Relaxed structures: Ni(001) on AlF3(01−12) (rhombohedral trifluoride structure)

The metal film is strained to fit the substrate, and the learned potential PET-MAD placed it. DFT then relaxed the substrate's upper half and the film's two nearest planes, with the rest of the film rigid.

The substrate's slab alone (24 Al and 72 F atoms), relaxed in r2SCAN+rVV10:
96
Lattice="4.8015 0 0 0 20.0088 0 0 0 28.6277" pbc="T T F"
F 2.884 2.199 5.5
F 2.884 7.201 5.5
F 2.884 12.204 5.5
F 2.884 17.206 5.5
F 1.29 0.629 6.813
F 1.29 5.631 6.813
F 1.29 10.633 6.813
F 1.29 15.635 6.813
F 0.893 3.173 6.856
F 0.893 8.175 6.856
F 0.893 13.177 6.856
F 0.893 18.179 6.856
Al 2.368 2.1 7.082
Al 2.368 7.102 7.082
Al 2.368 12.104 7.082
Al 2.368 17.106 7.082
Al 0.002 4.584 7.382
Al 0.002 9.586 7.382
Al 0.002 14.588 7.382
Al 0.002 19.59 7.382
F 3.769 0.99 7.54
F 3.769 5.992 7.54
F 3.769 10.994 7.54
F 3.769 15.997 7.54
F 3.357 3.596 7.564
F 3.357 8.598 7.564
F 3.357 13.6 7.564
F 3.357 18.602 7.564
F 1.941 2.004 8.924
F 1.941 7.006 8.924
F 1.941 12.009 8.924
F 1.941 17.011 8.924
F 0.547 4.514 9.027
F 0.547 9.516 9.027
F 0.547 14.518 9.027
F 0.547 19.52 9.027
F 3.358 0.427 10.357
F 3.844 2.929 10.357
F 3.358 5.43 10.357
F 3.844 7.931 10.357
F 3.358 10.432 10.357
F 3.844 12.933 10.357
F 3.358 15.434 10.357
F 3.844 17.935 10.357
Al 2.401 1.911 10.707
Al 0 4.412 10.707
Al 2.401 6.913 10.707
Al 0 9.414 10.707
Al 2.401 11.915 10.707
Al 0 14.417 10.707
Al 2.401 16.918 10.707
Al 0 19.419 10.707
F 0.966 0.895 11.068
F 1.444 3.383 11.068
F 0.966 5.898 11.068
F 1.444 8.385 11.068
F 0.966 10.9 11.068
F 1.444 13.387 11.068
F 0.966 15.902 11.068
F 1.444 18.39 11.068
F 2.958 1.808 12.387
F 2.958 6.811 12.387
F 2.958 11.813 12.387
F 2.958 16.815 12.387
F 4.345 4.318 12.489
F 4.345 9.321 12.489
F 4.345 14.323 12.489
F 4.345 19.325 12.489
F 0.964 2.727 13.849
F 0.964 7.729 13.849
F 0.964 12.731 13.849
F 0.964 17.733 13.849
F 1.375 0.33 13.872
F 1.375 5.332 13.872
F 1.375 10.334 13.872
F 1.375 15.336 13.872
Al 2.411 1.738 14.03
Al 2.411 6.74 14.03
Al 2.411 11.742 14.03
Al 2.411 16.744 14.03
Al 4.777 4.222 14.332
Al 4.777 9.224 14.332
Al 4.777 14.227 14.332
Al 4.777 19.229 14.332
F 3.696 0.689 14.601
F 3.303 3.148 14.559
F 3.696 5.692 14.601
F 3.303 8.15 14.559
F 3.696 10.694 14.601
F 3.303 13.152 14.559
F 3.696 15.696 14.601
F 3.303 18.154 14.559
F 0.492 4.124 15.913
F 0.492 9.126 15.913
F 0.492 14.129 15.913
F 0.492 19.131 15.913

The strained film alone (64 Ni atoms), relaxed in r2SCAN+rVV10:
64
Lattice="4.8015 0 0 0 20.0088 0 0 0 28.6277" pbc="T T F"
Ni 0.969 1.695 18.191
Ni 3.37 1.695 18.191
Ni 0.669 4.196 18.191
Ni 3.07 4.197 18.191
Ni 0.369 6.697 18.191
Ni 2.77 6.698 18.191
Ni 0.069 9.199 18.191
Ni 2.47 9.199 18.191
Ni 2.17 11.7 18.191
Ni 4.571 11.7 18.191
Ni 1.87 14.201 18.191
Ni 4.271 14.201 18.191
Ni 1.57 16.702 18.191
Ni 3.97 16.702 18.191
Ni 1.269 19.203 18.191
Ni 3.67 19.203 18.191
Ni 2.32 0.445 19.883
Ni 4.721 0.445 19.883
Ni 2.02 2.946 19.883
Ni 4.421 2.946 19.883
Ni 1.72 5.447 19.883
Ni 4.121 5.447 19.883
Ni 1.42 7.948 19.883
Ni 3.82 7.948 19.883
Ni 1.12 10.449 19.883
Ni 3.52 10.449 19.883
Ni 0.82 12.95 19.883
Ni 3.22 12.95 19.883
Ni 0.519 15.452 19.883
Ni 2.92 15.452 19.883
Ni 0.219 17.953 19.883
Ni 2.62 17.953 19.883
Ni 0.969 1.695 21.665
Ni 3.37 1.695 21.665
Ni 0.669 4.196 21.665
Ni 3.07 4.196 21.665
Ni 0.369 6.697 21.665
Ni 2.77 6.697 21.665
Ni 0.069 9.198 21.665
Ni 2.47 9.198 21.665
Ni 2.17 11.699 21.665
Ni 4.571 11.699 21.665
Ni 1.87 14.2 21.665
Ni 4.27 14.2 21.665
Ni 1.57 16.701 21.665
Ni 3.97 16.701 21.665
Ni 1.269 19.202 21.665
Ni 3.67 19.202 21.665
Ni 2.32 0.444 23.398
Ni 4.721 0.444 23.398
Ni 2.02 2.945 23.398
Ni 4.42 2.945 23.398
Ni 1.72 5.446 23.398
Ni 4.12 5.446 23.398
Ni 1.419 7.947 23.398
Ni 3.82 7.947 23.398
Ni 1.119 10.448 23.398
Ni 3.52 10.448 23.398
Ni 0.819 12.95 23.398
Ni 3.22 12.95 23.398
Ni 0.519 15.451 23.398
Ni 2.92 15.451 23.398
Ni 0.219 17.952 23.398
Ni 2.62 17.952 23.398
